Relaxed structures from a DFT study of SiH2Cl2 adsorbed on fluorinated rutile TiO2(110), with 5.2 terminal F and 5.2 bridging F per nm²

They can include metastable forms and reference structures, such as a clean host or a free molecule. Learned potentials proposed many of the starting structures, and made any amorphous part.

A slab (Cl2F12H14O72SiTi36), relaxed in r2SCAN+rVV10 with the first 54 atoms held:
137
Lattice="10.9719 0 0 3.3121 10.4601 0 0 0 32" pbc="T T F"
H 0.694 0.504 5
H 3.074 2.247 5
H 5.455 3.991 5
H 7.835 5.734 5
H 10.216 7.477 5
H 12.597 9.221 5
H 6.2 1.511 5.433
O 2.484 1.582 5.391
O 4.865 3.325 5.391
H 8.581 3.255 5.433
H 10.962 4.998 5.433
O 7.245 5.068 5.391
H 2.371 6.741 5.433
O 9.626 6.812 5.391
H 4.751 8.485 5.433
O 12.007 8.555 5.391
H 7.132 10.228 5.433
O 3.415 10.299 5.391
O 6.676 0.872 6.001
O 9.057 2.615 6.001
O 11.438 4.358 6.001
O 2.846 6.102 6.001
O 5.227 7.845 6.001
O 7.608 9.588 6.001
Ti 0 0 7.27
Ti 5.486 0 7.27
O 9.032 0.152 7.27
O 4.321 1.591 7.27
Ti 2.381 1.743 7.27
Ti 7.867 1.743 7.27
O 11.413 1.895 7.27
O 6.701 3.335 7.27
Ti 4.761 3.487 7.27
Ti 10.247 3.487 7.27
O 2.821 3.639 7.27
O 9.082 5.078 7.27
Ti 1.656 5.23 7.27
Ti 7.142 5.23 7.27
O 5.202 5.382 7.27
O 11.463 6.821 7.27
Ti 4.037 6.973 7.27
Ti 9.523 6.973 7.27
O 7.583 7.125 7.27
O 2.871 8.565 7.27
Ti 6.417 8.717 7.27
Ti 11.903 8.717 7.27
O 9.963 8.869 7.27
O 5.252 10.308 7.27
O 6.676 0.872 8.538
O 9.057 2.615 8.538
O 11.438 4.358 8.538
O 2.846 6.102 8.538
O 5.227 7.845 8.538
O 7.608 9.588 8.538
O 2.406 1.734 9.279
O 4.786 3.477 9.28
O 7.166 5.221 9.279
O 9.548 6.964 9.279
O 11.928 8.708 9.28
O 3.337 10.45 9.28
O 8.619 0.723 10.529
Ti 6.677 0.854 10.498
O 4.76 0.998 10.544
O 11 2.466 10.53
Ti 9.061 2.594 10.499
O 7.141 2.741 10.545
O 2.409 4.209 10.53
Ti 11.439 4.339 10.499
O 9.522 4.485 10.543
O 4.789 5.953 10.529
Ti 2.848 6.082 10.498
O 11.902 6.228 10.544
O 7.17 7.696 10.529
Ti 5.229 7.825 10.499
O 3.311 7.971 10.544
O 9.551 9.44 10.529
Ti 7.61 9.568 10.498
O 5.692 9.715 10.543
Ti 1.156 0.823 10.575
Ti 3.537 2.569 10.569
Ti 5.92 4.313 10.573
Ti 8.3 6.055 10.572
Ti 10.679 7.8 10.574
Ti 13.06 9.542 10.573
O 2.393 1.737 11.822
O 4.773 3.482 11.82
O 7.156 5.223 11.82
O 9.535 6.967 11.82
O 11.916 8.71 11.821
O 3.324 10.455 11.822
O 6.694 0.856 12.519
O 9.078 2.602 12.522
O 11.453 4.344 12.522
O 2.862 6.088 12.52
O 5.242 7.83 12.521
O 7.623 9.573 12.52
Ti 5.452 0.053 13.71
Ti 7.831 1.799 13.71
Ti 10.212 3.54 13.72
Ti 12.591 5.288 13.709
Ti 4.001 7.028 13.713
Ti 6.383 8.769 13.712
O 9.03 0.168 13.806
O 4.359 1.554 13.765
O 11.411 1.911 13.816
O 6.739 3.297 13.767
O 2.818 3.652 13.812
O 9.12 5.041 13.777
O 5.198 5.397 13.805
O 11.496 6.785 13.778
O 7.576 7.14 13.801
O 2.905 8.526 13.774
O 9.96 8.885 13.801
O 5.286 10.268 13.769
Ti 10.948 0.043 13.908
Ti 2.357 1.785 13.899
Ti 4.735 3.529 13.896
Ti 7.116 5.274 13.904
Ti 9.497 7.018 13.904
Ti 11.877 8.764 13.904
F 6.687 0.866 15.017
F 9.06 2.609 15.019
F 11.454 4.356 15.016
F 2.86 6.093 15.018
F 5.238 7.838 15.02
F 7.619 9.581 15.018
F 2.449 1.666 15.651
F 4.819 3.431 15.65
F 7.187 5.178 15.654
F 9.547 6.942 15.655
F 11.941 8.673 15.656
F 3.357 10.397 15.658
H 2.615 3.805 17.241
Cl 10.958 2.768 17.782
Cl 11.847 5.999 17.845
Si 1.504 4.083 18.167
H 1.887 3.944 19.582

A slab (Cl2F12H14O72SiTi36), relaxed in r2SCAN+rVV10 with the first 54 atoms held:
137
Lattice="10.9719 0 0 3.3121 10.4601 0 0 0 32" pbc="T T F"
H 0.694 0.504 5
H 3.074 2.247 5
H 5.455 3.991 5
H 7.835 5.734 5
H 10.216 7.477 5
H 12.597 9.221 5
H 6.2 1.511 5.433
O 2.484 1.582 5.391
O 4.865 3.325 5.391
H 8.581 3.255 5.433
H 10.962 4.998 5.433
O 7.245 5.068 5.391
H 2.371 6.741 5.433
O 9.626 6.812 5.391
H 4.751 8.485 5.433
O 12.007 8.555 5.391
H 7.132 10.228 5.433
O 3.415 10.299 5.391
O 6.676 0.872 6.001
O 9.057 2.615 6.001
O 11.438 4.358 6.001
O 2.846 6.102 6.001
O 5.227 7.845 6.001
O 7.608 9.588 6.001
Ti 0 0 7.27
Ti 5.486 0 7.27
O 9.032 0.152 7.27
O 4.321 1.591 7.27
Ti 2.381 1.743 7.27
Ti 7.867 1.743 7.27
O 11.413 1.895 7.27
O 6.701 3.335 7.27
Ti 4.761 3.487 7.27
Ti 10.247 3.487 7.27
O 2.821 3.639 7.27
O 9.082 5.078 7.27
Ti 1.656 5.23 7.27
Ti 7.142 5.23 7.27
O 5.202 5.382 7.27
O 11.463 6.821 7.27
Ti 4.037 6.973 7.27
Ti 9.523 6.973 7.27
O 7.583 7.125 7.27
O 2.871 8.565 7.27
Ti 6.417 8.717 7.27
Ti 11.903 8.717 7.27
O 9.963 8.869 7.27
O 5.252 10.308 7.27
O 6.676 0.872 8.538
O 9.057 2.615 8.538
O 11.438 4.358 8.538
O 2.846 6.102 8.538
O 5.227 7.845 8.538
O 7.608 9.588 8.538
O 2.407 1.733 9.28
O 4.787 3.477 9.28
O 7.168 5.22 9.281
O 9.548 6.963 9.28
O 11.928 8.706 9.28
O 3.337 10.45 9.28
O 8.62 0.722 10.527
Ti 6.679 0.851 10.497
O 4.761 0.998 10.546
O 11 2.465 10.527
Ti 9.059 2.594 10.499
O 7.142 2.742 10.544
O 2.409 4.209 10.528
Ti 11.439 4.338 10.497
O 9.521 4.484 10.544
O 4.79 5.952 10.527
Ti 2.85 6.08 10.499
O 11.903 6.228 10.546
O 7.17 7.696 10.527
Ti 5.229 7.825 10.502
O 3.312 7.971 10.545
O 9.551 9.439 10.528
Ti 7.609 9.567 10.499
O 5.692 9.714 10.545
Ti 1.158 0.825 10.573
Ti 3.538 2.568 10.573
Ti 5.919 4.311 10.572
Ti 8.301 6.057 10.571
Ti 10.682 7.8 10.573
Ti 13.062 9.542 10.572
O 2.392 1.74 11.821
O 4.775 3.483 11.821
O 7.153 5.229 11.824
O 9.535 6.969 11.821
O 11.915 8.714 11.82
O 3.325 10.455 11.821
O 6.699 0.854 12.518
O 9.078 2.596 12.52
O 11.456 4.337 12.518
O 2.871 6.083 12.52
O 5.248 7.825 12.524
O 7.626 9.566 12.52
Ti 5.451 0.055 13.704
Ti 7.833 1.797 13.712
Ti 10.214 3.54 13.712
Ti 12.594 5.286 13.704
Ti 4.003 7.029 13.72
Ti 6.383 8.771 13.72
O 9.03 0.166 13.81
O 4.356 1.55 13.757
O 11.411 1.909 13.81
O 6.741 3.296 13.762
O 2.821 3.653 13.811
O 9.118 5.037 13.762
O 5.2 5.394 13.821
O 11.503 6.783 13.757
O 7.582 7.139 13.821
O 2.908 8.525 13.768
O 9.961 8.881 13.811
O 5.29 10.269 13.768
Ti 10.948 0.043 13.904
Ti 2.358 1.787 13.902
Ti 4.739 3.529 13.902
Ti 7.119 5.272 13.897
Ti 9.499 7.015 13.902
Ti 11.878 8.758 13.902
F 6.686 0.867 15.016
F 9.068 2.61 15.02
F 11.449 4.355 15.016
F 2.845 6.097 15.015
F 5.232 7.847 15.018
F 7.622 9.595 15.015
F 4.828 3.391 15.65
F 9.606 6.889 15.649
F 2.436 1.682 15.653
F 7.205 5.156 15.654
F 11.956 8.654 15.653
F 3.364 10.401 15.654
Cl 4.528 5.979 17.689
Cl 7.237 7.935 17.693
H 7.189 5.144 18.415
Si 6.334 6.329 18.577
H 6.089 6.666 19.989

A slab (Cl2F12H14O72SiTi36), relaxed in r2SCAN+rVV10 with the first 54 atoms held:
137
Lattice="10.9719 0 0 3.3121 10.4601 0 0 0 32" pbc="T T F"
H 0.694 0.504 5
H 3.074 2.247 5
H 5.455 3.991 5
H 7.835 5.734 5
H 10.216 7.477 5
H 12.597 9.221 5
H 6.2 1.511 5.433
O 2.484 1.582 5.391
O 4.865 3.325 5.391
H 8.581 3.255 5.433
H 10.962 4.998 5.433
O 7.245 5.068 5.391
H 2.371 6.741 5.433
O 9.626 6.812 5.391
H 4.751 8.485 5.433
O 12.007 8.555 5.391
H 7.132 10.228 5.433
O 3.415 10.299 5.391
O 6.676 0.872 6.001
O 9.057 2.615 6.001
O 11.438 4.358 6.001
O 2.846 6.102 6.001
O 5.227 7.845 6.001
O 7.608 9.588 6.001
Ti 0 0 7.27
Ti 5.486 0 7.27
O 9.032 0.152 7.27
O 4.321 1.591 7.27
Ti 2.381 1.743 7.27
Ti 7.867 1.743 7.27
O 11.413 1.895 7.27
O 6.701 3.335 7.27
Ti 4.761 3.487 7.27
Ti 10.247 3.487 7.27
O 2.821 3.639 7.27
O 9.082 5.078 7.27
Ti 1.656 5.23 7.27
Ti 7.142 5.23 7.27
O 5.202 5.382 7.27
O 11.463 6.821 7.27
Ti 4.037 6.973 7.27
Ti 9.523 6.973 7.27
O 7.583 7.125 7.27
O 2.871 8.565 7.27
Ti 6.417 8.717 7.27
Ti 11.903 8.717 7.27
O 9.963 8.869 7.27
O 5.252 10.308 7.27
O 6.676 0.872 8.538
O 9.057 2.615 8.538
O 11.438 4.358 8.538
O 2.846 6.102 8.538
O 5.227 7.845 8.538
O 7.608 9.588 8.538
O 2.406 1.734 9.28
O 4.787 3.477 9.28
O 7.168 5.22 9.28
O 9.548 6.964 9.28
O 11.927 8.706 9.281
O 3.337 10.45 9.28
O 8.619 0.722 10.527
Ti 6.679 0.853 10.497
O 4.76 0.998 10.546
O 11 2.466 10.528
Ti 9.06 2.594 10.499
O 7.141 2.741 10.544
O 2.409 4.209 10.528
Ti 11.44 4.339 10.499
O 9.522 4.485 10.545
O 4.79 5.953 10.528
Ti 2.85 6.08 10.498
O 11.903 6.228 10.545
O 7.17 7.696 10.528
Ti 5.23 7.826 10.501
O 3.311 7.971 10.546
O 9.55 9.439 10.529
Ti 7.61 9.567 10.5
O 5.692 9.714 10.544
Ti 1.159 0.826 10.572
Ti 3.539 2.568 10.572
Ti 5.919 4.311 10.575
Ti 8.298 6.053 10.573
Ti 10.683 7.801 10.566
Ti 13.064 9.543 10.577
O 2.393 1.738 11.82
O 4.773 3.484 11.82
O 7.154 5.227 11.821
O 9.536 6.969 11.823
O 11.915 8.714 11.822
O 3.324 10.456 11.821
O 6.699 0.855 12.518
O 9.077 2.595 12.52
O 11.457 4.34 12.52
O 2.867 6.083 12.519
O 5.25 7.83 12.523
O 7.623 9.566 12.521
Ti 5.45 0.057 13.703
Ti 7.832 1.799 13.714
Ti 10.213 3.541 13.71
Ti 12.593 5.286 13.713
Ti 4.003 7.027 13.707
Ti 6.381 8.772 13.727
O 9.028 0.165 13.811
O 4.358 1.555 13.761
O 11.41 1.909 13.809
O 6.737 3.295 13.765
O 2.819 3.653 13.808
O 9.117 5.037 13.76
O 5.202 5.397 13.811
O 11.504 6.784 13.759
O 7.583 7.14 13.823
O 2.908 8.526 13.767
O 9.959 8.881 13.814
O 5.287 10.268 13.771
Ti 10.946 0.042 13.906
Ti 2.354 1.788 13.902
Ti 4.735 3.53 13.903
Ti 7.118 5.271 13.909
Ti 9.496 7.016 13.884
Ti 11.879 8.759 13.901
F 6.685 0.868 15.016
F 9.068 2.61 15.018
F 11.447 4.355 15.018
F 2.857 6.096 15.017
F 5.229 7.838 15.02
F 7.616 9.603 15.014
F 9.606 6.886 15.642
F 2.436 1.684 15.652
F 4.814 3.425 15.652
F 7.202 5.147 15.655
F 11.956 8.65 15.654
F 3.36 10.403 15.656
H 9.55 9.352 16.944
Cl 7.212 7.853 17.697
Si 9.089 8.565 18.1
H 9.969 7.434 18.424
Cl 9.005 9.815 19.71

A slab (Cl2F12H14O72SiTi36), relaxed in r2SCAN+rVV10 with the first 54 atoms held:
137
Lattice="10.9719 0 0 3.3121 10.4601 0 0 0 32" pbc="T T F"
H 0.694 0.504 5
H 3.074 2.247 5
H 5.455 3.991 5
H 7.835 5.734 5
H 10.216 7.477 5
H 12.597 9.221 5
H 6.2 1.511 5.433
O 2.484 1.582 5.391
O 4.865 3.325 5.391
H 8.581 3.255 5.433
H 10.962 4.998 5.433
O 7.245 5.068 5.391
H 2.371 6.741 5.433
O 9.626 6.812 5.391
H 4.751 8.485 5.433
O 12.007 8.555 5.391
H 7.132 10.228 5.433
O 3.415 10.299 5.391
O 6.676 0.872 6.001
O 9.057 2.615 6.001
O 11.438 4.358 6.001
O 2.846 6.102 6.001
O 5.227 7.845 6.001
O 7.608 9.588 6.001
Ti 0 0 7.27
Ti 5.486 0 7.27
O 9.032 0.152 7.27
O 4.321 1.591 7.27
Ti 2.381 1.743 7.27
Ti 7.867 1.743 7.27
O 11.413 1.895 7.27
O 6.701 3.335 7.27
Ti 4.761 3.487 7.27
Ti 10.247 3.487 7.27
O 2.821 3.639 7.27
O 9.082 5.078 7.27
Ti 1.656 5.23 7.27
Ti 7.142 5.23 7.27
O 5.202 5.382 7.27
O 11.463 6.821 7.27
Ti 4.037 6.973 7.27
Ti 9.523 6.973 7.27
O 7.583 7.125 7.27
O 2.871 8.565 7.27
Ti 6.417 8.717 7.27
Ti 11.903 8.717 7.27
O 9.963 8.869 7.27
O 5.252 10.308 7.27
O 6.676 0.872 8.538
O 9.057 2.615 8.538
O 11.438 4.358 8.538
O 2.846 6.102 8.538
O 5.227 7.845 8.538
O 7.608 9.588 8.538
O 2.405 1.736 9.279
O 4.784 3.478 9.28
O 7.165 5.222 9.28
O 9.546 6.965 9.279
O 11.927 8.709 9.28
O 3.336 10.453 9.28
O 8.618 0.724 10.531
Ti 6.679 0.852 10.497
O 4.759 0.999 10.543
O 10.999 2.467 10.531
Ti 9.057 2.598 10.499
O 7.14 2.742 10.541
O 2.408 4.21 10.532
Ti 11.44 4.339 10.499
O 9.521 4.486 10.542
O 4.788 5.954 10.533
Ti 2.847 6.084 10.498
O 11.901 6.229 10.541
O 7.169 7.697 10.531
Ti 5.229 7.826 10.5
O 3.311 7.972 10.542
O 9.549 9.44 10.533
Ti 7.607 9.57 10.5
O 5.69 9.716 10.54
Ti 1.154 0.825 10.573
Ti 3.54 2.571 10.566
Ti 5.92 4.314 10.577
Ti 8.3 6.057 10.572
Ti 10.68 7.8 10.573
Ti 13.06 9.543 10.574
O 2.394 1.737 11.822
O 4.776 3.48 11.821
O 7.155 5.223 11.821
O 9.535 6.967 11.82
O 11.917 8.71 11.82
O 3.326 10.454 11.82
O 6.691 0.865 12.518
O 9.069 2.607 12.521
O 11.45 4.35 12.521
O 2.858 6.093 12.52
O 5.243 7.84 12.523
O 7.613 9.578 12.521
Ti 5.45 0.056 13.703
Ti 7.831 1.799 13.715
Ti 10.21 3.545 13.711
Ti 12.59 5.289 13.714
Ti 4.001 7.03 13.707
Ti 6.38 8.773 13.729
O 9.024 0.171 13.799
O 4.352 1.556 13.779
O 11.405 1.914 13.795
O 6.733 3.299 13.778
O 2.816 3.659 13.794
O 9.114 5.044 13.775
O 5.195 5.399 13.8
O 11.496 6.787 13.774
O 7.575 7.143 13.804
O 2.906 8.533 13.777
O 9.958 8.888 13.795
O 5.285 10.274 13.79
Ti 10.944 0.045 13.91
Ti 2.349 1.794 13.885
Ti 4.734 3.531 13.901
Ti 7.113 5.276 13.905
Ti 9.493 7.021 13.902
Ti 11.875 8.764 13.902
F 6.688 0.864 15.016
F 9.068 2.61 15.019
F 11.449 4.352 15.019
F 2.857 6.096 15.017
F 5.234 7.829 15.02
F 7.637 9.574 15.013
F 2.408 1.73 15.649
F 4.793 3.448 15.657
F 7.181 5.184 15.656
F 9.565 6.933 15.653
F 11.941 8.674 15.653
F 3.331 10.433 15.66
H 4.71 0.951 17.017
Cl 5.885 9.615 17.722
Si 3.787 0.747 18.146
H 2.951 1.921 18.434
Cl 4.908 0.322 19.797

A slab (Cl2F12H14O72SiTi36), relaxed in r2SCAN+rVV10 with the first 54 atoms held:
137
Lattice="10.9719 0 0 3.3121 10.4601 0 0 0 32" pbc="T T F"
H 0.694 0.504 5
H 3.074 2.247 5
H 5.455 3.991 5
H 7.835 5.734 5
H 10.216 7.477 5
H 12.597 9.221 5
H 6.2 1.511 5.433
O 2.484 1.582 5.391
O 4.865 3.325 5.391
H 8.581 3.255 5.433
H 10.962 4.998 5.433
O 7.245 5.068 5.391
H 2.371 6.741 5.433
O 9.626 6.812 5.391
H 4.751 8.485 5.433
O 12.007 8.555 5.391
H 7.132 10.228 5.433
O 3.415 10.299 5.391
O 6.676 0.872 6.001
O 9.057 2.615 6.001
O 11.438 4.358 6.001
O 2.846 6.102 6.001
O 5.227 7.845 6.001
O 7.608 9.588 6.001
Ti 0 0 7.27
Ti 5.486 0 7.27
O 9.032 0.152 7.27
O 4.321 1.591 7.27
Ti 2.381 1.743 7.27
Ti 7.867 1.743 7.27
O 11.413 1.895 7.27
O 6.701 3.335 7.27
Ti 4.761 3.487 7.27
Ti 10.247 3.487 7.27
O 2.821 3.639 7.27
O 9.082 5.078 7.27
Ti 1.656 5.23 7.27
Ti 7.142 5.23 7.27
O 5.202 5.382 7.27
O 11.463 6.821 7.27
Ti 4.037 6.973 7.27
Ti 9.523 6.973 7.27
O 7.583 7.125 7.27
O 2.871 8.565 7.27
Ti 6.417 8.717 7.27
Ti 11.903 8.717 7.27
O 9.963 8.869 7.27
O 5.252 10.308 7.27
O 6.676 0.872 8.538
O 9.057 2.615 8.538
O 11.438 4.358 8.538
O 2.846 6.102 8.538
O 5.227 7.845 8.538
O 7.608 9.588 8.538
O 2.39 1.727 9.308
O 4.774 3.473 9.296
O 7.168 5.226 9.295
O 9.552 6.973 9.308
O 11.92 8.708 9.324
O 3.331 10.453 9.324
Ti 5.97 4.351 10.401
Ti 6.685 0.866 10.477
O 4.754 1.01 10.548
Ti 3.492 2.536 10.529
Ti 9.069 2.611 10.479
O 7.131 2.76 10.542
O 2.417 4.205 10.54
Ti 11.452 4.349 10.481
O 9.516 4.497 10.547
O 4.8 5.941 10.537
Ti 2.859 6.091 10.482
Ti 8.447 6.165 10.528
O 7.176 7.689 10.54
Ti 5.242 7.835 10.483
Ti 7.62 9.578 10.479
Ti 13.112 9.584 10.529
O 8.62 0.727 10.551
O 11.001 2.466 10.556
O 11.901 6.236 10.563
O 3.311 7.976 10.559
O 9.555 9.441 10.556
O 5.688 9.72 10.562
Ti 1.164 0.831 10.675
Ti 10.777 7.871 10.671
O 4.791 3.485 11.834
O 7.148 5.213 11.834
O 2.406 1.746 11.855
O 9.527 6.959 11.855
O 11.921 8.714 11.865
O 3.324 10.45 11.865
O 6.681 0.882 12.531
O 9.062 2.623 12.532
O 11.455 4.353 12.539
O 2.866 6.084 12.535
O 5.249 7.829 12.536
O 7.617 9.578 12.536
Ti 4.772 3.475 13.614
Ti 7.161 5.228 13.614
Ti 7.897 1.72 13.712
Ti 10.284 3.459 13.731
Ti 12.631 5.245 13.736
Ti 4.048 6.968 13.729
Ti 6.412 8.727 13.738
Ti 8.823 10.427 13.717
O 9.027 0.176 13.821
O 11.419 1.922 13.835
O 11.486 6.784 13.847
O 2.903 8.53 13.839
O 9.946 8.88 13.827
O 5.296 10.283 13.847
O 4.37 1.59 13.875
O 6.723 3.321 13.897
O 2.858 3.664 13.877
O 9.078 5.041 13.879
O 5.21 5.381 13.861
O 7.559 7.108 13.875
Ti 2.418 1.752 14.008
Ti 9.515 6.952 13.999
Ti 11.92 8.707 13.954
Ti 3.329 10.45 13.961
F 6.703 0.855 15.059
F 9.069 2.6 15.058
F 11.451 4.35 15.058
F 2.866 6.097 15.061
F 5.236 7.833 15.061
F 7.631 9.578 15.054
F 0.003 0.006 15.72
F 11.886 8.743 15.717
F 2.395 1.754 15.765
F 9.52 6.977 15.761
F 4.964 3.567 15.97
F 6.977 5.107 15.986
Si 6.263 3.942 16.837
H 7.182 2.825 16.954
H 5.985 0.151 17.384
Cl 5.043 0.839 17.917
Cl 5.647 4.732 18.56

A slab (Cl2F12H14O72SiTi36), relaxed in r2SCAN+rVV10 with the first 54 atoms held:
137
Lattice="10.9719 0 0 3.3121 10.4601 0 0 0 32" pbc="T T F"
H 0.694 0.504 5
H 3.074 2.247 5
H 5.455 3.991 5
H 7.835 5.734 5
H 10.216 7.477 5
H 12.597 9.221 5
H 6.2 1.511 5.433
O 2.484 1.582 5.391
O 4.865 3.325 5.391
H 8.581 3.255 5.433
H 10.962 4.998 5.433
O 7.245 5.068 5.391
H 2.371 6.741 5.433
O 9.626 6.812 5.391
H 4.751 8.485 5.433
O 12.007 8.555 5.391
H 7.132 10.228 5.433
O 3.415 10.299 5.391
O 6.676 0.872 6.001
O 9.057 2.615 6.001
O 11.438 4.358 6.001
O 2.846 6.102 6.001
O 5.227 7.845 6.001
O 7.608 9.588 6.001
Ti 0 0 7.27
Ti 5.486 0 7.27
O 9.032 0.152 7.27
O 4.321 1.591 7.27
Ti 2.381 1.743 7.27
Ti 7.867 1.743 7.27
O 11.413 1.895 7.27
O 6.701 3.335 7.27
Ti 4.761 3.487 7.27
Ti 10.247 3.487 7.27
O 2.821 3.639 7.27
O 9.082 5.078 7.27
Ti 1.656 5.23 7.27
Ti 7.142 5.23 7.27
O 5.202 5.382 7.27
O 11.463 6.821 7.27
Ti 4.037 6.973 7.27
Ti 9.523 6.973 7.27
O 7.583 7.125 7.27
O 2.871 8.565 7.27
Ti 6.417 8.717 7.27
Ti 11.903 8.717 7.27
O 9.963 8.869 7.27
O 5.252 10.308 7.27
O 6.676 0.872 8.538
O 9.057 2.615 8.538
O 11.438 4.358 8.538
O 2.846 6.102 8.538
O 5.227 7.845 8.538
O 7.608 9.588 8.538
O 2.393 1.728 9.296
O 4.787 3.482 9.295
O 7.172 5.229 9.308
O 9.541 6.964 9.324
O 11.924 8.709 9.324
O 3.322 10.444 9.308
Ti 3.591 2.608 10.403
Ti 1.115 0.795 10.523
Ti 6.688 0.867 10.48
O 4.75 1.015 10.544
O 11.008 2.46 10.539
Ti 9.071 2.604 10.482
O 7.135 2.753 10.548
O 2.42 4.197 10.535
Ti 11.45 4.348 10.482
Ti 6.065 4.42 10.529
O 4.796 5.946 10.539
Ti 2.862 6.09 10.482
Ti 5.239 7.837 10.483
Ti 10.724 7.832 10.539
O 9.552 9.442 10.549
Ti 7.618 9.579 10.481
O 5.686 9.727 10.549
O 8.622 0.721 10.553
O 9.521 4.492 10.563
O 11.902 6.232 10.558
O 7.175 7.696 10.553
O 3.308 7.978 10.564
Ti 8.392 6.124 10.67
Ti 13.057 9.54 10.66
O 2.408 1.743 11.83
O 4.767 3.47 11.833
O 0.027 0.003 11.86
O 7.145 5.217 11.854
O 9.541 6.972 11.864
O 11.915 8.71 11.863
O 6.685 0.875 12.532
O 9.072 2.606 12.537
O 11.459 4.34 12.533
O 2.87 6.082 12.532
O 5.246 7.833 12.538
O 7.614 9.588 12.533
Ti 2.392 1.734 13.613
Ti 4.78 3.482 13.616
Ti 7.898 1.717 13.731
Ti 10.248 3.502 13.732
Ti 1.668 5.226 13.726
Ti 4.037 6.982 13.729
Ti 6.448 8.684 13.739
Ti 8.825 10.434 13.714
O 9.04 0.178 13.836
O 9.106 5.038 13.839
O 11.498 6.786 13.832
O 7.569 7.135 13.843
O 2.915 8.538 13.829
O 9.96 8.889 13.831
Ti 0.033 0.008 13.945
O 4.341 1.576 13.883
O 11.445 1.918 13.868
O 6.699 3.295 13.873
O 2.832 3.641 13.853
O 5.181 5.364 13.878
O 5.303 10.308 13.869
Ti 7.136 5.207 14.006
Ti 9.541 6.963 13.965
Ti 11.922 8.704 13.963
F 6.686 0.859 15.056
F 9.072 2.607 15.055
F 11.459 4.351 15.056
F 2.855 6.092 15.055
F 5.236 7.84 15.056
F 7.633 9.587 15.055
F 9.538 6.967 15.722
F 11.926 8.714 15.721
F 3.35 10.445 15.743
F 7.149 5.207 15.763
F 2.55 1.866 15.937
F 4.604 3.332 15.978
Si 3.821 2.229 16.856
H 4.697 1.088 17.047
H 4.551 10.059 17.051
Cl 5.526 9.859 17.882
Cl 3.168 3.134 18.505

A slab (Cl2F12H14O72SiTi36, net moment 1 μB), relaxed in r2SCAN+rVV10 with the first 54 atoms held:
137
Lattice="10.9719 0 0 3.3121 10.4601 0 0 0 32" pbc="T T F"
H 0.694 0.504 5
H 3.074 2.247 5
H 5.455 3.991 5
H 7.835 5.734 5
H 10.216 7.477 5
H 12.597 9.221 5
H 6.2 1.511 5.433
O 2.484 1.582 5.391
O 4.865 3.325 5.391
H 8.581 3.255 5.433
H 10.962 4.998 5.433
O 7.245 5.068 5.391
H 2.371 6.741 5.433
O 9.626 6.812 5.391
H 4.751 8.485 5.433
O 12.007 8.555 5.391
H 7.132 10.228 5.433
O 3.415 10.299 5.391
O 6.676 0.872 6.001
O 9.057 2.615 6.001
O 11.438 4.358 6.001
O 2.846 6.102 6.001
O 5.227 7.845 6.001
O 7.608 9.588 6.001
Ti 0 0 7.27
Ti 5.486 0 7.27
O 9.032 0.152 7.27
O 4.321 1.591 7.27
Ti 2.381 1.743 7.27
Ti 7.867 1.743 7.27
O 11.413 1.895 7.27
O 6.701 3.335 7.27
Ti 4.761 3.487 7.27
Ti 10.247 3.487 7.27
O 2.821 3.639 7.27
O 9.082 5.078 7.27
Ti 1.656 5.23 7.27
Ti 7.142 5.23 7.27
O 5.202 5.382 7.27
O 11.463 6.821 7.27
Ti 4.037 6.973 7.27
Ti 9.523 6.973 7.27
O 7.583 7.125 7.27
O 2.871 8.565 7.27
Ti 6.417 8.717 7.27
Ti 11.903 8.717 7.27
O 9.963 8.869 7.27
O 5.252 10.308 7.27
O 6.676 0.872 8.538
O 9.057 2.615 8.538
O 11.438 4.358 8.538
O 2.846 6.102 8.538
O 5.227 7.845 8.538
O 7.608 9.588 8.538
O 2.392 1.727 9.3
O 4.787 3.482 9.299
O 7.172 5.229 9.312
O 9.54 6.964 9.328
O 11.923 8.709 9.328
O 3.321 10.443 9.312
Ti 3.59 2.609 10.404
Ti 1.115 0.795 10.523
Ti 6.686 0.868 10.478
O 4.75 1.015 10.545
O 11.008 2.46 10.54
Ti 9.071 2.604 10.48
O 7.135 2.753 10.549
O 2.42 4.198 10.536
Ti 11.45 4.348 10.481
Ti 6.065 4.421 10.53
O 4.795 5.946 10.54
Ti 2.862 6.09 10.48
Ti 5.239 7.836 10.481
Ti 10.723 7.833 10.539
Ti 7.618 9.58 10.479
O 5.685 9.727 10.55
O 8.621 0.722 10.555
O 9.521 4.492 10.565
O 11.902 6.232 10.56
O 7.174 7.697 10.555
O 3.308 7.978 10.566
O 9.551 9.443 10.551
Ti 8.392 6.125 10.672
Ti 13.056 9.54 10.662
O 2.408 1.744 11.834
O 4.767 3.47 11.836
O 0.027 0.003 11.863
O 7.145 5.217 11.858
O 9.54 6.972 11.867
O 11.914 8.71 11.866
O 6.684 0.876 12.533
O 9.072 2.607 12.539
O 11.458 4.34 12.534
O 2.87 6.082 12.533
O 5.246 7.834 12.54
O 7.613 9.588 12.534
Ti 2.391 1.735 13.614
Ti 4.778 3.483 13.618
Ti 7.894 1.721 13.732
Ti 10.247 3.502 13.733
Ti 1.666 5.229 13.726
Ti 4.036 6.983 13.73
Ti 6.444 8.689 13.74
Ti 8.825 10.434 13.714
O 9.039 0.178 13.838
O 9.105 5.038 13.841
O 11.498 6.786 13.833
O 7.568 7.136 13.846
O 2.915 8.538 13.831
O 9.959 8.89 13.833
Ti 0.029 0.01 13.945
O 4.34 1.577 13.885
O 11.445 1.919 13.87
O 6.698 3.295 13.876
O 2.832 3.641 13.855
O 5.181 5.364 13.88
O 5.303 10.308 13.872
Ti 7.135 5.21 14.006
Ti 9.539 6.964 13.965
Ti 11.921 8.706 13.964
F 6.685 0.86 15.056
F 9.072 2.607 15.056
F 11.459 4.351 15.056
F 2.855 6.092 15.055
F 5.235 7.84 15.056
F 7.633 9.588 15.056
F 9.539 6.968 15.723
F 11.925 8.713 15.722
F 3.349 10.446 15.744
F 7.149 5.206 15.764
F 2.548 1.869 15.939
F 4.603 3.334 15.979
Si 3.821 2.229 16.855
H 4.696 1.085 17.041
H 4.546 10.068 17.054
Cl 5.518 9.869 17.888
Cl 3.173 3.131 18.508
